Relaxed structures from a DFT study of a free-standing 0.43 nm diameter [110] nanowire of NbAs (I41md); 4 atoms per repeat

They can include metastable forms, forms that only their symmetry keeps from distorting, and reference structures, such as a clean host or a free molecule. Many lattices were held, and may come from another functional.

A wire (2 As and 2 Nb atoms), relaxed in PBEsol:
4
Lattice="4.9062 0 0 0 13.6 0 0 -6.8 11.778" pbc="T F F"
Nb 1.022 2.61 5.502
Nb 3.936 4.217 5.563
As 3.603 1.859 6.188
As 1.354 4.914 6.303

A wire (2 As and 2 Nb atoms), relaxed in r2SCAN:
4
Lattice="4.9062 0 0 0 13.6 0 0 -6.8 11.778" pbc="T F F"
Nb 1.011 2.597 5.5
Nb 3.947 4.231 5.562
As 3.617 1.852 6.189
As 1.341 4.921 6.305

A wire (2 As and 2 Nb atoms, net moment 0.4 μB), relaxed in r2SCAN:
4
Lattice="4.9062 0 0 0 13.6 0 0 -6.8 11.778" pbc="T F F"
Nb 1.248 2.524 5.651
Nb 3.709 4.291 5.807
As 3.702 1.815 6.015
As 1.256 4.97 6.083
